Relaxed surfaces of Ge5Se6 (C2/m)

Miller indices refer to the conventional cell with roughly a = 6.8 Å, b = 11.8 Å, c = 6.8 Å, beta = 108.8°. A slab's termination, or an adsorbate's site, needn't be the most stable one. Unless it was free, the lattice is the bulk crystal's, which may come from another functional.

A (10-1) slab with Ge5Se4 beyond the crystal's formula (20 Ge and 22 Se atoms), relaxed in r2SCAN:
42
Lattice="7.7985 0 0 0 11.7291 0 0 0 22.137" pbc="T T F"
Se 6.03 1.841 6.918
Se 2.006 2.198 6.855
Se 2.157 5.865 6.892
Se 2.006 9.532 6.855
Se 6.03 9.888 6.918
Ge 7.788 3.771 7.001
Ge 7.788 7.958 7.001
Ge 3.815 3.981 7.078
Ge 3.815 7.748 7.078
Ge 7.735 0 7.179
Ge 5.758 1.881 9.461
Ge 1.968 2.078 9.47
Ge 1.968 9.651 9.47
Ge 5.758 9.848 9.461
Se 0.077 3.915 9.561
Se 3.968 3.881 9.61
Ge 1.835 5.865 9.632
Se 0.077 7.814 9.561
Se 3.968 7.849 9.61
Se 0.083 0 9.669
Se 3.988 0 9.682
Ge 3.949 0 12.505
Se 1.816 1.984 12.527
Se 1.797 5.865 12.455
Se 5.702 5.865 12.468
Se 1.816 9.745 12.527
Se 5.708 1.95 12.576
Se 5.708 9.779 12.576
Ge 3.817 3.787 12.667
Ge 0.027 3.984 12.676
Ge 0.027 7.745 12.676
Ge 3.817 7.942 12.667
Ge 5.848 5.865 14.958
Ge 1.97 1.884 15.059
Ge 5.795 2.093 15.136
Ge 5.795 9.636 15.136
Ge 1.97 9.846 15.059
Se 3.628 0 15.245
Se 7.553 4.023 15.219
Se 7.553 7.706 15.219
Se 3.778 3.667 15.282
Se 3.778 8.062 15.282

A (10-1) slab with Ge6Se4 beyond the crystal's formula (46 Ge and 52 Se atoms), relaxed in r2SCAN:
98
Lattice="7.7985 0 0 0 23.4583 0 0 0 24.8941" pbc="T T F"
Se 5.787 17.526 6.548
Se 2.087 17.617 6.704
Se 6.163 13.806 6.82
Ge 0.078 11.887 6.935
Se 2.039 13.569 6.891
Se 1.632 21.415 6.924
Se 5.77 21.478 6.939
Se 2.041 9.332 6.97
Se 5.865 9.288 6.97
Ge 3.923 15.903 6.992
Ge 0.265 15.414 7.09
Ge 4.051 19.198 7.118
Ge 7.563 19.706 7.138
Ge 7.685 23.196 7.14
Ge 0.064 7.651 7.216
Ge 3.936 7.603 7.253
Ge 2.07 9.681 9.522
Ge 5.934 9.829 9.467
Se 0.019 11.586 9.452
Ge 2.143 13.665 9.493
Ge 5.876 13.689 9.517
Se 3.772 3.816 9.561
Se 7.691 3.87 9.611
Se 0.097 15.467 9.618
Se 3.943 15.561 9.557
Ge 1.862 21.402 9.611
Se 3.793 23.296 9.615
Ge 1.802 2.111 9.671
Se 0.002 7.738 9.735
Se 4.018 11.546 9.653
Se 3.819 19.387 9.653
Se 7.639 19.377 9.683
Ge 5.628 21.58 9.698
Se 7.606 23.253 9.654
Ge 5.753 2.033 9.759
Se 3.93 7.694 9.775
Ge 1.79 17.692 9.757
Ge 1.955 6.007 9.881
Se 1.847 1.93 12.228
Ge 3.781 3.703 12.153
Ge 7.716 3.948 12.17
Se 5.741 1.937 12.254
Se 1.861 5.859 12.348
Se 1.812 17.6 12.301
Ge 3.72 23.402 12.299
Se 5.799 13.724 12.371
Ge 3.872 15.463 12.384
Ge 7.651 19.515 12.387
Se 5.712 21.48 12.394
Se 5.852 5.87 12.546
Se 2.001 13.707 12.501
Ge 0.062 15.672 12.507
Ge 3.841 19.724 12.51
Se 1.914 21.464 12.523
Se 1.972 9.792 12.64
Ge 3.993 11.786 12.595
Se 5.901 17.587 12.593
Ge 7.796 7.781 12.725
Ge 3.932 8.027 12.741
Se 5.866 9.799 12.666
Ge 5.758 5.722 15.013
Se 3.783 4.035 15.119
Ge 1.96 9.696 15.136
Ge 5.923 17.495 15.137
Se 3.695 0.183 15.241
Se 7.711 3.991 15.159
Ge 5.911 9.618 15.223
Se 0.107 11.935 15.24
Ge 2.085 13.607 15.196
Se 0.074 15.811 15.211
Se 3.894 15.8 15.241
Se 0.022 7.859 15.283
Se 3.941 7.913 15.333
Se 3.92 11.891 15.279
Ge 5.851 13.786 15.283
Se 3.77 19.627 15.337
Se 7.616 19.72 15.276
Se 7.694 0.143 15.442
Ge 1.779 1.9 15.427
Ge 5.643 2.048 15.372
Ge 1.837 21.499 15.377
Ge 5.57 21.523 15.401
Ge 3.777 4.126 17.641
Ge 7.649 4.078 17.678
Ge 0.028 11.991 17.754
Ge 0.15 15.481 17.756
Ge 3.662 15.989 17.776
Ge 7.448 19.773 17.804
Se 1.848 2.441 17.924
Se 5.672 2.397 17.924
Ge 3.79 19.285 17.903
Se 1.943 13.709 17.955
Se 6.081 13.773 17.97
Se 5.674 21.619 18.003
Ge 7.635 23.3 17.959
Se 1.55 21.381 18.074
Se 5.626 17.571 18.19
Se 1.926 17.661 18.346

A (10-1) slab (20 Ge and 24 Se atoms), relaxed in r2SCAN:
44
Lattice="7.7985 0 0 0 11.7291 0 0 0 22.153" pbc="T T F"
Se 5.766 5.865 6.541
Se 2.009 5.865 6.659
Se 1.787 1.773 6.947
Ge 3.942 4.198 6.931
Ge 3.942 7.532 6.931
Se 1.787 9.957 6.947
Se 5.967 1.744 6.965
Ge 7.763 3.676 6.998
Ge 7.763 8.053 6.998
Se 5.967 9.985 6.965
Ge 0.024 0 7.458
Se 3.87 3.945 9.446
Se 3.87 7.784 9.446
Ge 5.741 1.875 9.513
Ge 1.963 2.117 9.492
Se 0.019 3.944 9.516
Ge 1.82 5.865 9.543
Se 0.019 7.785 9.516
Ge 1.963 9.612 9.492
Ge 5.741 9.854 9.513
Se 3.969 0 9.883
Se 7.73 0 9.867
Se 1.815 5.865 12.27
Se 5.853 5.865 12.286
Ge 3.964 0 12.61
Se 5.766 1.92 12.637
Ge 0.044 3.99 12.64
Ge 0.044 7.739 12.64
Se 5.766 9.809 12.637
Se 1.915 1.92 12.707
Ge 3.821 3.748 12.661
Ge 3.821 7.982 12.661
Se 1.915 9.81 12.707
Ge 5.761 5.865 14.695
Ge 1.843 1.667 15.222
Ge 5.821 2.189 15.155
Se 3.998 4.092 15.206
Se 7.617 4.12 15.188
Se 3.998 7.637 15.206
Se 7.617 7.609 15.188
Ge 5.821 9.541 15.155
Ge 1.843 10.062 15.222
Se 3.775 0 15.494
Se 0.019 0 15.612

A (10-1) slab with Ge3 beyond the crystal's formula (48 Ge and 54 Se atoms), relaxed in r2SCAN:
102
Lattice="11.7291 0 0 0 15.597 0 0 0 24.8941" pbc="T T F"
Se 5.74 2.195 6.627
Se 1.877 1.769 6.922
Se 9.769 1.785 6.916
Se 5.769 13.268 6.891
Se 9.501 13.478 6.885
Ge 4.091 3.967 7.029
Ge 7.455 3.982 6.97
Se 5.782 5.891 6.991
Se 9.958 6.039 6.983
Ge 8.295 7.917 6.983
Se 10.127 9.687 7.043
Se 2.115 13.483 6.969
Ge 3.706 15.595 7.04
Ge 7.908 15.585 6.995
Ge 11.711 0.074 7.07
Ge 7.705 11.702 7.077
Ge 3.868 11.692 7.155
Ge 0.06 7.787 7.298
Ge 9.764 2.036 9.436
Ge 9.574 13.624 9.432
Ge 1.792 1.987 9.551
Se 7.842 3.911 9.573
Ge 9.659 5.833 9.606
Ge 5.836 5.971 9.613
Se 7.871 7.805 9.624
Ge 2.009 13.66 9.562
Se 0.015 15.521 9.594
Se 3.901 15.515 9.621
Se 7.755 15.487 9.552
Se 11.67 3.755 9.654
Se 3.929 3.918 9.653
Ge 2.182 5.881 9.733
Se 3.986 7.786 9.674
Ge 9.88 9.811 9.674
Se 7.752 11.646 9.653
Se 3.997 11.67 9.722
Ge 5.809 13.675 9.748
Se 11.675 7.912 9.829
Se 11.726 11.68 9.76
Ge 1.833 9.833 9.853
Ge 4.078 7.822 12.212
Se 2.015 5.828 12.279
Se 2.01 2.059 12.419
Ge 0 3.942 12.447
Ge 3.776 3.9 12.429
Se 5.892 6.015 12.43
Ge 7.776 7.786 12.407
Se 1.906 9.834 12.361
Se 9.812 9.866 12.43
Ge 0 11.741 12.447
Ge 3.715 11.775 12.435
Se 5.85 13.735 12.352
Ge 3.953 0.098 12.487
Se 5.837 1.869 12.464
Ge 7.954 3.984 12.465
Se 9.719 5.825 12.475
Se 5.879 9.746 12.542
Ge 8.014 11.706 12.459
Se 1.917 13.615 12.464
Se 9.823 13.647 12.533
Se 9.714 2.056 12.615
Ge 7.651 0.062 12.682
Ge 9.896 13.648 15.041
Ge 5.92 9.806 15.146
Se 0.003 11.801 15.135
Se 0.055 15.569 15.065
Se 7.743 0.098 15.22
Ge 9.547 2.003 15.161
Se 7.8 3.966 15.241
Se 0.059 4.129 15.24
Se 3.977 11.835 15.241
Se 7.732 11.811 15.172
Ge 1.85 13.67 15.22
Se 3.858 0.079 15.27
Ge 5.893 1.913 15.281
Ge 2.07 2.051 15.288
Se 3.887 3.973 15.321
Ge 9.937 5.897 15.343
Se 3.974 7.994 15.342
Se 7.829 7.966 15.273
Se 11.714 7.96 15.3
Ge 9.721 9.821 15.332
Ge 1.966 5.848 15.459
Ge 2.155 9.857 15.462
Ge 11.669 0.097 17.596
Ge 7.862 11.789 17.74
Ge 0.018 7.81 17.825
Ge 4.024 11.779 17.817
Se 1.771 1.845 17.911
Se 5.947 1.993 17.903
Ge 4.274 3.902 17.924
Ge 7.638 3.917 17.866
Ge 3.821 7.896 17.9
Ge 8.023 7.886 17.854
Se 9.614 9.998 17.925
Se 1.602 13.794 17.851
Ge 3.434 15.564 17.911
Se 1.96 6.099 17.978
Se 9.852 6.115 17.972
Se 2.228 10.003 18.009
Se 5.96 10.213 18.003
Se 5.989 5.689 18.267

A (10-1) slab with Ge4Se2 beyond the crystal's formula (24 Ge and 26 Se atoms), relaxed in r2SCAN:
50
Lattice="7.7985 0 0 0 11.7291 0 0 0 27.6191" pbc="T T F"
Se 1.591 2.081 6.798
Ge 7.574 3.866 6.93
Se 5.709 2.158 7.02
Ge 7.541 0.376 7.118
Ge 1.689 2.337 9.364
Se 7.657 4.164 9.507
Ge 5.682 1.993 9.596
Se 0.16 7.711 9.644
Se 3.975 0.085 9.716
Se 7.758 0.499 9.687
Se 3.958 7.974 9.688
Ge 1.963 9.584 9.722
Ge 5.638 9.925 9.748
Ge 1.821 5.826 9.766
Ge 7.76 7.699 12.189
Ge 3.933 8.012 12.242
Se 1.877 5.851 12.303
Se 1.977 9.782 12.29
Se 5.863 9.823 12.302
Ge 3.869 3.668 12.44
Se 5.901 5.914 12.416
Ge 3.836 11.722 12.442
Se 1.954 1.874 12.487
Ge 7.695 4.036 12.595
Se 5.825 1.911 12.656
Ge 1.947 1.829 15.024
Se 3.817 3.954 14.963
Se 7.687 3.99 15.133
Ge 5.773 2.197 15.179
Ge 5.805 5.872 15.177
Se 3.74 11.679 15.204
Se 7.764 0.013 15.316
Se 3.778 7.771 15.317
Se 7.664 7.811 15.329
Ge 5.708 9.582 15.377
Ge 1.881 9.895 15.43
Ge 0.022 0.038 17.853
Se 1.884 5.366 17.932
Se 5.666 5.78 17.903
Ge 4.003 7.669 17.871
Ge 7.678 8.009 17.897
Se 5.683 9.62 17.931
Ge 3.959 3.871 18.023
Se 1.682 9.883 17.975
Se 1.984 1.7 18.112
Ge 0.154 3.527 18.255
Ge 2.1 5.489 20.501
Se 3.932 3.707 20.599
Ge 2.067 1.999 20.689
Se 0.252 3.783 20.821

A (10-1) slab with Ge5Se4 beyond the crystal's formula (40 Ge and 46 Se atoms), relaxed in r2SCAN:
86
Lattice="11.7291 0 0 0 15.597 0 0 0 22.153" pbc="T T F"
Se 6.627 9.992 6.325
Se 6.176 1.997 6.625
Se 5.863 13.543 6.683
Se 9.621 13.177 6.841
Se 1.751 1.748 6.912
Se 5.888 5.649 6.919
Se 2.158 5.786 6.898
Ge 8.073 8.083 6.944
Se 2.078 13.535 6.908
Se 9.838 1.771 7.015
Ge 3.717 7.793 6.963
Se 1.766 9.519 6.963
Ge 3.985 11.807 7.028
Ge 3.645 15.584 6.969
Ge 7.841 0.186 7.069
Ge 7.65 3.865 7.082
Ge 4.017 3.987 7.073
Se 10.006 9.665 7.077
Ge 11.647 0.011 7.165
Ge 7.568 11.966 7.242
Ge 11.685 7.787 7.288
Ge 9.656 13.528 9.379
Ge 1.826 1.989 9.478
Ge 2.137 5.787 9.477
Se 3.942 7.728 9.533
Ge 1.916 9.741 9.5
Ge 2.147 13.597 9.465
Se 3.913 15.555 9.53
Ge 9.893 1.945 9.597
Se 3.916 3.846 9.609
Ge 5.853 5.931 9.63
Se 7.795 7.788 9.555
Ge 9.901 9.755 9.601
Se 7.777 11.625 9.621
Se 4.022 11.688 9.559
Se 7.833 15.556 9.567
Se 0.025 3.768 9.709
Ge 9.616 5.881 9.716
Ge 5.811 13.788 9.735
Se 0.023 15.521 9.663
Se 7.89 3.865 9.837
Se 0.098 7.848 9.815
Se 0.028 11.595 9.814
Se 5.767 1.965 12.338
Se 9.704 5.947 12.316
Se 5.837 13.814 12.339
Ge 7.978 3.931 12.437
Se 5.84 6.044 12.444
Ge 0.053 11.621 12.418
Ge 0.012 3.882 12.523
Se 1.949 5.966 12.544
Se 5.841 9.888 12.49
Se 9.817 13.784 12.532
Ge 7.692 0.058 12.552
Se 9.799 2.024 12.599
Se 1.922 2.084 12.62
Ge 7.701 7.867 12.556
Se 1.951 9.855 12.623
Se 9.76 9.853 12.586
Se 1.843 13.721 12.594
Ge 3.949 0.072 12.653
Ge 3.727 4.025 12.676
Ge 4.039 7.823 12.675
Ge 3.718 11.812 12.688
Ge 7.938 11.881 12.774
Ge 5.908 2.025 14.865
Ge 10.026 13.444 14.911
Ge 5.946 9.801 14.988
Se 7.588 0.147 15.076
Ge 1.848 5.825 15.08
Ge 9.943 5.948 15.072
Se 7.756 8.041 15.138
Ge 9.753 9.627 15.084
Ge 1.88 13.602 15.125
Se 4.098 0.293 15.19
Ge 9.52 1.729 15.209
Ge 2.148 2.019 15.19
Se 11.706 4.163 15.234
Se 4.113 8.064 15.241
Ge 2.219 9.825 15.184
Se 3.786 11.874 15.245
Se 3.706 4.027 15.256
Se 7.972 12.233 15.312
Se 11.418 7.815 15.528
Se 0.001 11.866 15.47
Se 10.967 15.417 15.828

A (10-1) slab with Ge4Se4 beyond the crystal's formula (44 Ge and 52 Se atoms), relaxed in r2SCAN:
96
Lattice="11.7291 0 0 0 15.597 0 0 0 27.6191" pbc="T T F"
Se 2.229 1.812 7.101
Se 2.219 13.735 7.084
Ge 0.452 15.578 7.093
Ge 3.949 15.591 7.148
Se 0.134 8.094 9.321
Se 0.061 3.648 9.522
Se 8.048 3.95 9.589
Se 3.946 7.744 9.643
Se 7.984 7.799 9.576
Se 0.232 11.89 9.586
Ge 2.135 13.61 9.636
Se 0.319 15.5 9.637
Ge 1.915 1.95 9.684
Se 3.94 3.896 9.676
Ge 2.19 5.877 9.723
Ge 9.734 5.924 9.734
Ge 9.906 9.596 9.697
Se 4.048 11.837 9.677
Se 7.63 11.861 9.688
Ge 9.449 13.692 9.708
Se 7.542 15.466 9.679
Ge 9.834 2.07 9.781
Ge 5.725 5.842 9.827
Ge 1.792 9.884 9.76
Se 4.003 15.503 9.763
Ge 5.839 13.627 10.17
Ge 7.775 7.921 12.128
Ge 7.98 3.958 12.157
Ge 3.978 7.921 12.224
Se 9.799 9.761 12.23
Se 9.775 13.673 12.249
Ge 7.681 0.087 12.255
Se 9.834 2.009 12.307
Ge 3.806 3.884 12.289
Se 1.985 5.84 12.323
Se 9.857 5.835 12.287
Se 5.887 5.861 12.305
Se 2.014 9.784 12.28
Ge 3.783 11.697 12.289
Ge 7.958 11.687 12.25
Ge 11.699 11.932 12.298
Se 1.994 1.977 12.442
Ge 11.686 3.959 12.371
Se 2.014 13.614 12.4
Ge 3.877 0.15 12.535
Se 5.932 9.652 12.482
Se 5.883 1.931 12.564
Se 5.923 13.743 12.597
Se 11.671 7.81 15.022
Se 11.711 4.025 15.055
Ge 1.988 5.806 15.084
Se 11.662 11.901 15.137
Ge 5.907 1.997 15.248
Se 3.871 3.979 15.177
Se 3.851 7.939 15.219
Se 3.879 0.116 15.296
Se 7.737 0.121 15.332
Se 11.707 0.095 15.314
Ge 2.059 2.072 15.33
Se 7.76 3.947 15.312
Ge 5.895 9.621 15.321
Ge 2.081 9.856 15.33
Se 3.851 11.769 15.339
Ge 9.913 5.869 15.364
Se 7.819 7.88 15.371
Ge 9.635 9.866 15.369
Se 7.795 11.792 15.389
Ge 1.887 13.631 15.395
Ge 9.613 1.998 15.462
Ge 9.819 13.631 15.491
Ge 0.026 7.926 17.449
Ge 0.139 0.114 17.792
Ge 7.76 3.886 17.838
Ge 7.86 0.032 17.885
Ge 3.674 0.079 17.896
Se 1.925 2.059 17.943
Ge 3.949 4.006 17.936
Se 1.861 6.05 17.856
Se 10.051 6.087 17.94
Ge 8.144 7.861 17.911
Se 1.817 9.716 17.942
Se 9.963 9.691 17.931
Ge 4.073 11.668 17.859
Ge 7.687 11.957 17.922
Se 9.546 2.006 18.03
Se 5.545 6.053 17.982
Ge 3.729 7.943 17.983
Se 5.633 9.662 18.033
Se 1.918 13.809 17.976
Se 9.61 13.754 18.043
Se 5.803 2.307 18.098
Se 5.731 13.459 18.298
Se 3.635 4.144 20.518
Ge 1.916 5.962 20.472
Ge 5.413 5.975 20.526
Se 3.646 7.817 20.535

A (10-1) slab with Ge4Se2 beyond the crystal's formula (44 Ge and 50 Se atoms), relaxed in r2SCAN:
94
Lattice="14.0851 0 0 5.4495 12.9882 0 0 0 27.6191" pbc="T T F"
Ge 9.915 6.472 7.111
Ge 12.772 8.5 7.116
Se 12.413 5.975 7.17
Se 10.296 8.991 7.199
Se 13.789 0.13 9.417
Se 9.578 6.251 9.644
Se 4.051 7.633 9.628
Se 12.83 8.773 9.642
Se 7.79 9.573 9.589
Se 10.849 11.83 9.627
Se 3.503 2.142 9.662
Se 11.998 3.4 9.72
Se 6.413 4.27 9.733
Ge 12.633 5.872 9.693
Ge 7.114 7.113 9.719
Ge 10.336 9.438 9.745
Ge 4.664 10.202 9.684
Se 16.274 10.935 9.676
Ge 8.356 12.597 9.675
Ge 11.449 0.439 9.836
Ge 14.371 2.541 9.767
Ge 8.972 3.774 9.786
Se 15.127 5.51 9.754
Ge 5.979 1.764 9.929
Ge 15.622 7.993 9.884
Ge 3.301 2.309 12.214
Se 6.97 7.03 12.235
Ge 4.405 7.683 12.167
Ge 7.6 9.88 12.248
Se 4.941 10.272 12.224
Ge 16.142 10.789 12.213
Se 8.174 12.397 12.228
Se 14.566 2.699 12.343
Ge 6.342 4.448 12.254
Ge 15.041 5.25 12.345
Se 10.272 9.153 12.324
Ge 10.779 11.895 12.256
Se 5.874 1.61 12.447
Ge 11.858 3.321 12.445
Se 9.209 3.826 12.358
Se 15.593 8.218 12.366
Se 13.594 11.326 12.442
Ge 8.727 1.265 12.497
Se 3.786 4.809 12.536
Se 12.469 5.991 12.528
Ge 12.966 8.798 12.515
Se 11.366 0.634 12.554
Ge 11.262 0.447 15.123
Se 8.623 1.078 15.065
Ge 12.472 5.903 15.104
Se 12.969 8.71 15.091
Se 7.567 9.892 15.083
Se 14.115 0.103 15.172
Se 11.844 3.375 15.177
Ge 13.58 11.38 15.174
Se 15.167 5.548 15.295
Se 9.845 6.483 15.253
Ge 10.398 9.45 15.274
Se 16.229 10.875 15.261
Se 10.872 12.001 15.276
Se 3.179 2.303 15.391
Ge 14.659 2.806 15.363
Ge 9.296 3.912 15.406
Se 6.412 4.428 15.395
Ge 3.754 4.821 15.371
Se 4.384 7.671 15.384
Ge 5.011 10.253 15.365
Ge 8.052 12.392 15.405
Ge 6.948 7.018 15.452
Ge 9.816 6.707 17.735
Ge 19.459 12.937 17.69
Ge 8.54 1.274 17.783
Ge 16.467 10.927 17.833
Ge 2.998 2.104 17.944
Se 9.165 3.766 17.943
Ge 6.689 4.499 17.936
Ge 15.102 5.263 17.874
Ge 4.24 7.588 17.9
Ge 12.806 8.829 17.926
Se 10.311 9.191 17.865
Se 4.94 10.43 17.886
Se 13.44 11.3 17.899
Ge 11.068 12.16 17.852
Se 14.589 2.871 17.992
Se 3.563 5.128 18.03
Se 12.609 5.928 17.977
Se 7.302 7.068 17.991
Se 15.86 8.45 17.975
Se 7.85 12.559 17.957
Se 6.2 1.583 18.202
Se 15.142 5.71 20.42
Se 13.025 8.725 20.449
Ge 12.666 6.201 20.503
Ge 15.524 8.228 20.508

A (10-1) slab with Ge4Se4 beyond the crystal's formula (19 Ge and 22 Se atoms), relaxed in r2SCAN:
41
Lattice="7.7985 0 0 0 11.7291 0 0 0 24.8781" pbc="T T F"
Ge 7.77 0.37 7.131
Se 1.875 2.085 7.112
Se 5.943 2.185 7.116
Ge 0.037 3.875 7.193
Se 3.828 7.885 9.53
Ge 5.871 1.922 9.626
Ge 2.041 2.081 9.611
Se 7.788 7.921 9.617
Se 7.722 0.189 9.654
Se 3.936 0.253 9.677
Se 7.773 4.031 9.726
Ge 1.983 9.598 9.686
Se 3.83 3.933 9.784
Ge 5.778 9.631 9.77
Ge 2.001 5.727 9.915
Ge 7.786 7.811 12.177
Se 1.914 9.764 12.263
Se 5.79 9.769 12.273
Ge 3.856 0 12.439
Se 1.864 5.879 12.395
Ge 3.826 7.947 12.411
Ge 3.887 3.783 12.467
Se 5.849 5.85 12.483
Se 1.923 1.96 12.605
Se 5.799 1.966 12.615
Ge 7.725 3.918 12.701
Ge 5.712 6.002 14.963
Ge 1.935 2.098 15.108
Se 3.883 7.796 15.094
Ge 5.73 2.131 15.192
Se 7.739 7.698 15.152
Se 3.777 11.476 15.201
Se 7.79 11.54 15.224
Se 3.885 3.844 15.348
Se 7.724 3.808 15.261
Ge 5.672 9.648 15.267
Ge 1.842 9.807 15.252
Ge 7.676 7.854 17.685
Ge 7.741 11.359 17.747
Se 1.77 9.544 17.762
Se 5.838 9.644 17.766

A (10-1) slab with Ge beyond the crystal's formula (46 Ge and 54 Se atoms), relaxed in r2SCAN:
100
Lattice="7.7985 0 0 0 23.4583 0 0 0 24.8941" pbc="T T F"
Se 7.167 10.272 5.991
Se 5.812 17.577 6.521
Ge 0.981 7.638 6.55
Se 2.049 17.683 6.728
Se 2.814 9.424 6.793
Se 1.907 13.443 6.835
Se 5.894 13.763 6.817
Ge 3.91 16.042 6.941
Se 6.008 21.662 7.047
Ge 7.702 12.237 7.132
Ge 7.621 15.645 7.091
Ge 3.972 19.308 7.09
Ge 0.033 19.892 7.083
Se 1.932 21.643 7.053
Se 2.611 5.726 7.192
Ge 4.353 7.513 7.329
Ge 0.074 23.371 7.31
Ge 6.274 9.583 8.268
Se 0.171 7.799 8.949
Ge 2.196 9.518 9.247
Se 7.6 11.551 9.445
Ge 2.021 13.566 9.464
Se 3.751 15.551 9.534
Se 7.635 15.734 9.621
Se 3.962 19.447 9.614
Ge 2.111 21.31 9.627
Ge 5.691 13.552 9.684
Ge 1.715 17.499 9.736
Se 0.047 19.582 9.665
Ge 5.799 21.524 9.722
Se 4.053 23.405 9.667
Ge 5.997 1.694 9.828
Ge 2.028 2.194 9.849
Se 0.174 4.026 9.823
Ge 2.263 5.795 9.791
Se 3.87 11.758 9.781
Se 0.005 23.332 9.84
Se 3.989 3.957 9.872
Se 4.019 7.751 9.869
Ge 0.015 4.111 12.296
Se 5.731 13.679 12.33
Ge 3.808 15.508 12.294
Se 1.805 17.542 12.301
Se 5.917 1.776 12.377
Se 2.163 1.968 12.374
Ge 4.155 3.589 12.35
Se 5.837 5.796 12.39
Ge 7.75 15.663 12.398
Se 5.789 21.423 12.434
Ge 3.901 23.42 12.408
Se 1.876 5.933 12.504
Ge 3.558 8.14 12.544
Se 5.55 9.761 12.52
Se 1.796 9.954 12.518
Ge 3.812 11.767 12.486
Se 1.924 13.764 12.46
Ge 7.761 19.525 12.496
Ge 7.698 7.618 12.598
Se 5.908 17.645 12.593
Ge 3.905 19.68 12.6
Se 1.982 21.508 12.564
Se 3.694 3.978 15.025
Se 3.724 7.772 15.022
Ge 5.685 9.535 15.045
Ge 5.45 5.934 15.103
Se 7.539 7.703 15.071
Ge 1.716 10.035 15.066
Se 7.708 11.855 15.054
Se 3.843 23.43 15.113
Se 3.66 11.782 15.227
Ge 1.914 13.664 15.172
Se 7.666 15.605 15.23
Ge 5.998 17.688 15.158
Ge 2.022 21.636 15.21
Ge 5.602 13.878 15.267
Se 3.751 15.741 15.28
Se 0.078 19.453 15.273
Se 0.113 0.178 15.449
Se 3.962 19.636 15.36
Ge 5.692 21.622 15.43
Ge 5.517 2.211 15.647
Se 7.542 3.93 15.946
Ge 1.439 2.146 16.626
Ge 3.36 4.216 17.565
Ge 7.639 11.816 17.584
Se 5.102 6.003 17.702
Se 1.705 13.525 17.847
Se 5.781 13.544 17.841
Ge 7.68 15.296 17.811
Ge 3.741 15.879 17.804
Ge 0.092 19.542 17.803
Ge 0.011 22.951 17.762
Ge 3.803 19.146 17.953
Se 4.899 2.305 18.101
Se 1.819 21.425 18.078
Se 5.806 21.745 18.059
Se 5.664 17.505 18.166
Ge 6.732 4.091 18.344
Se 1.901 17.61 18.373
Se 0.546 1.457 18.903

A (10-1) slab with Ge7Se2 beyond the crystal's formula (42 Ge and 44 Se atoms), relaxed in r2SCAN:
86
Lattice="11.7291 0 0 0 15.597 0 0 0 27.6051" pbc="T T F"
Ge 0 13.848 8.389
Se 0 0.774 9.052
Se 0 7.521 9.478
Se 3.678 11.791 9.542
Se 8.051 11.791 9.542
Se 0 11.34 9.563
Se 3.744 15.549 9.578
Se 7.985 15.549 9.578
Se 4.063 7.658 9.727
Se 7.666 7.658 9.727
Ge 5.865 13.732 9.676
Ge 1.903 9.729 9.797
Ge 9.826 9.729 9.797
Ge 1.888 2.215 9.853
Ge 9.841 2.215 9.853
Se 0 3.945 9.892
Ge 1.939 5.943 9.852
Ge 9.79 5.943 9.852
Ge 2.156 13.704 9.854
Ge 9.573 13.704 9.854
Ge 5.865 5.868 10.042
Ge 4.038 0.088 12.184
Ge 7.692 0.088 12.184
Se 5.865 1.863 12.197
Ge 3.998 7.948 12.216
Ge 7.731 7.948 12.216
Ge 3.764 11.7 12.186
Ge 7.965 11.7 12.186
Se 5.865 13.67 12.166
Se 1.96 9.722 12.331
Se 9.769 9.722 12.331
Se 1.845 13.63 12.277
Se 9.884 13.63 12.277
Ge 0 11.731 12.373
Se 1.944 1.99 12.521
Se 9.785 1.99 12.521
Ge 3.762 4.074 12.504
Ge 7.967 4.074 12.504
Se 1.954 5.916 12.459
Se 9.775 5.916 12.459
Se 5.865 9.783 12.475
Ge 0 4.054 12.588
Se 5.865 6.008 12.56
Ge 5.865 1.901 15.017
Se 0 15.545 15.045
Se 3.911 0.04 15.146
Se 7.819 0.04 15.146
Ge 2.102 1.882 15.101
Ge 9.627 1.882 15.101
Se 3.921 3.966 15.084
Se 7.808 3.966 15.084
Se 0 11.769 15.13
Ge 5.865 9.822 15.232
Se 4.02 7.923 15.328
Se 7.709 7.923 15.328
Se 3.905 11.831 15.274
Se 7.824 11.831 15.274
Se 0 4.093 15.408
Ge 1.827 5.867 15.421
Ge 9.902 5.867 15.421
Se 0 7.883 15.439
Ge 2.101 9.852 15.419
Ge 9.628 9.852 15.419
Ge 1.867 13.605 15.39
Ge 9.862 13.605 15.39
Ge 0 0.088 17.563
Se 5.865 2.011 17.713
Ge 3.925 0.013 17.753
Ge 7.804 0.013 17.753
Ge 3.976 3.741 17.752
Ge 7.753 3.741 17.752
Ge 3.708 7.849 17.751
Ge 8.021 7.849 17.751
Ge 3.962 11.823 17.808
Ge 7.767 11.823 17.808
Ge 0 7.821 17.929
Se 1.801 13.894 17.878
Se 9.928 13.894 17.878
Se 2.121 6.003 18.027
Se 9.608 6.003 18.027
Se 5.865 10.213 18.042
Se 2.187 9.761 18.063
Se 9.542 9.761 18.063
Se 5.865 14.032 18.127
Se 5.865 5.182 18.553
Ge 5.865 7.705 19.217

A (10-1) slab with Ge4Se6 beyond the crystal's formula (19 Ge and 24 Se atoms), relaxed in r2SCAN:
43
Lattice="7.7985 0 0 0 11.7291 0 0 0 24.8781" pbc="T T F"
Se 7.195 10.01 6.698
Se 1.644 1.774 6.951
Se 5.829 2.007 7.142
Ge 7.765 3.703 7.156
Ge 7.602 0.405 7.478
Ge 6.115 9.717 9.028
Se 3.739 3.847 9.604
Se 3.883 0.223 9.73
Se 7.552 3.913 9.679
Se 3.725 7.618 9.684
Se 7.781 7.883 9.733
Ge 2.017 9.468 9.691
Ge 2.02 2 9.816
Ge 5.692 2.035 9.762
Se 7.513 0.072 9.857
Ge 2.009 5.719 9.905
Ge 3.88 7.91 12.337
Ge 7.646 7.917 12.289
Se 5.72 9.705 12.33
Se 1.932 9.789 12.295
Ge 3.856 0 12.439
Se 1.816 5.773 12.386
Se 1.993 2.024 12.548
Ge 3.833 3.82 12.541
Se 5.897 5.956 12.493
Se 5.781 1.94 12.583
Ge 0.067 3.812 12.589
Ge 5.704 6.01 14.973
Se 0.2 11.657 15.021
Se 7.73 3.846 15.145
Ge 2.021 9.694 15.116
Ge 5.693 9.73 15.062
Se 3.83 11.506 15.148
Ge 5.696 2.261 15.187
Se 3.988 4.111 15.194
Se 0.161 7.816 15.199
Se 3.974 7.882 15.274
Ge 1.598 2.013 15.85
Ge 0.111 11.325 17.4
Ge 7.746 8.026 17.722
Se 1.884 9.722 17.736
Se 6.069 9.955 17.927
Se 0.518 1.719 18.18
